Relaxed surfaces of MgC3Ti6O6 (P-31m)

Miller indices refer to the conventional cell with roughly a = 5.2 Å, c = 7.5 Å. A slab's termination, or an adsorbate's site, needn't be the most stable one. Unless it was free, the lattice is the bulk crystal's, which may come from another functional.

A (0001) slab (12 C, 4 Mg, 24 O and 24 Ti atoms), relaxed in r2SCAN:
64
Lattice="5.1712 0 0 0 8.9569 0 0 0 29.5794" pbc="T T F"
Mg -0.001 0 7.674
O 1.644 0 8.681
O 4.34 1.419 8.676
O 4.34 7.538 8.676
O 1.725 2.966 8.805
O 4.325 4.478 8.792
O 1.725 5.991 8.805
Ti 0.886 4.478 9.736
Ti 3.446 3.005 9.759
Ti 3.446 5.952 9.759
Ti 3.401 0 9.884
Ti 0.875 1.526 9.881
Ti 0.875 7.431 9.881
C 2.593 4.478 11.036
C 5.162 0 11.083
C 2.59 1.498 11.082
C 5.167 2.989 11.069
C 5.167 5.968 11.069
C 2.59 7.459 11.082
Ti 1.714 0 12.339
Ti 4.284 1.511 12.329
Ti 1.729 2.972 12.308
Ti 4.36 4.478 12.303
Ti 1.729 5.985 12.308
Ti 4.284 7.446 12.329
O 3.541 0 13.408
O 0.81 1.418 13.415
O 3.406 3.075 13.394
O 0.955 4.478 13.399
O 3.406 5.882 13.394
O 0.81 7.539 13.415
Mg 5.168 0 14.806
Mg 2.589 4.478 14.774
O 1.631 0 16.18
O 4.351 1.403 16.185
O 1.776 3.06 16.164
O 4.216 4.478 16.171
O 1.776 5.897 16.164
O 4.351 7.554 16.185
Ti 0.872 4.478 17.24
Ti 3.397 0 17.276
Ti 0.856 1.507 17.272
Ti 3.472 2.968 17.25
Ti 3.472 5.989 17.25
Ti 0.856 7.45 17.272
C 5.164 0 18.543
C 2.59 1.489 18.511
C 5.167 2.981 18.497
C 2.594 4.478 18.496
C 5.167 5.976 18.497
C 2.59 7.468 18.511
Ti 1.711 2.952 19.698
Ti 4.356 4.478 19.695
Ti 1.711 6.004 19.698
Ti 1.7 0 19.844
Ti 4.311 1.473 19.821
Ti 4.311 7.484 19.821
O 3.432 0 20.787
O 0.86 1.512 20.774
O 0.86 7.444 20.774
O 3.417 3.059 20.903
O 0.942 4.478 20.899
O 3.417 5.898 20.903
Mg 2.586 4.478 21.905

A (0001) slab (6 C, 2 Mg, 12 O and 12 Ti atoms), relaxed in r2SCAN with the first 10 atoms held:
32
Lattice="5.1712 0 0 -2.5856 4.4784 0 0 0 28.1951" pbc="T T F"
O 3.54 0 12.021
O 0.815 1.412 12.021
O -1.77 3.066 12.021
Mg 0 0 13.405
O 1.631 0 14.79
O -0.815 1.412 14.79
O 1.77 3.066 14.79
Ti 3.431 0 15.876
Ti 0.87 1.507 15.876
Ti -1.716 2.972 15.876
O 1.726 0 7.461
O -0.863 1.495 7.461
O 1.723 2.983 7.461
Ti 3.456 0 8.382
Ti 0.858 1.486 8.382
Ti -1.728 2.993 8.382
C 0 0 9.692
C 2.586 1.493 9.708
C 0 2.986 9.708
Ti 1.745 0 10.941
Ti -0.872 1.511 10.941
Ti 1.713 2.968 10.941
C 0 0 17.136
C 2.586 1.493 17.124
C 0 2.986 17.124
Ti 1.751 0 18.344
Ti -0.875 1.516 18.344
Ti 1.71 2.962 18.344
O 3.53 0 19.521
O 0.821 1.421 19.521
O -1.765 3.057 19.521
Mg 0 0 20.617

A (2-1-12) slab (15 C, 5 Mg, 30 O and 30 Ti atoms), relaxed in r2SCAN:
80
Lattice="8.9569 0 0 0 9.0604 0 0 0 23.4333" pbc="T T F"
O 1.385 1.3 7.275
O 7.572 1.3 7.275
C 4.478 7.617 7.393
O 4.478 1.285 7.548
O 1.393 4.671 7.549
O 7.564 4.671 7.549
C 1.489 7.595 7.479
C 7.468 7.595 7.479
Ti 2.955 0.125 7.578
Ti 6.002 0.125 7.578
Mg 0 2.901 7.58
O 4.478 4.823 7.554
Ti 0 6.123 7.603
Ti 3.01 6.137 7.554
Ti 5.946 6.137 7.554
Ti 0 0.034 7.683
O 3.047 0.008 9.448
O 5.91 0.008 9.448
Ti 4.478 4.607 9.547
Mg 4.478 1.619 9.604
O 0 3.23 9.593
Ti 1.529 4.574 9.595
Ti 7.428 4.574 9.595
C 0 6.113 9.597
C 2.992 6.132 9.576
C 5.965 6.132 9.576
O 0 8.99 9.583
O 3.063 3.165 9.7
O 5.894 3.165 9.7
Ti 1.529 7.594 9.651
Ti 4.478 7.601 9.69
Ti 7.428 7.594 9.651
O 1.406 7.576 11.607
O 7.551 7.576 11.607
Mg 0 0.103 11.717
O 4.478 1.761 11.711
Ti 0 3.147 11.675
Ti 2.977 3.141 11.709
Ti 5.98 3.141 11.709
C 1.493 4.633 11.717
C 4.478 4.633 11.717
C 7.464 4.633 11.717
Ti 2.977 6.126 11.725
Ti 5.98 6.126 11.725
O 4.478 7.505 11.722
O 1.406 1.69 11.827
O 7.551 1.69 11.827
Ti 0 6.119 11.759
Ti 4.478 1.665 13.743
O 3.063 6.101 13.734
O 5.894 6.101 13.734
Ti 1.529 1.672 13.782
Ti 7.428 1.672 13.782
C 0 3.153 13.836
Ti 1.529 4.693 13.839
Ti 7.428 4.693 13.839
O 0 6.036 13.84
Mg 4.478 7.648 13.829
O 0 0.277 13.851
C 2.992 3.135 13.857
C 5.965 3.135 13.857
Ti 4.478 4.659 13.887
O 3.047 0.198 13.985
O 5.91 0.198 13.985
Ti 0 0.172 15.751
Ti 0 3.143 15.83
Ti 2.955 0.081 15.856
Ti 6.002 0.081 15.856
Ti 3.01 3.129 15.88
Ti 5.946 3.129 15.88
O 4.478 4.444 15.879
O 1.393 4.596 15.884
O 7.564 4.596 15.884
Mg 0 6.365 15.853
O 4.478 7.981 15.886
C 4.478 1.649 16.04
C 1.489 1.671 15.954
C 7.468 1.671 15.954
O 1.385 7.967 16.159
O 7.572 7.967 16.159
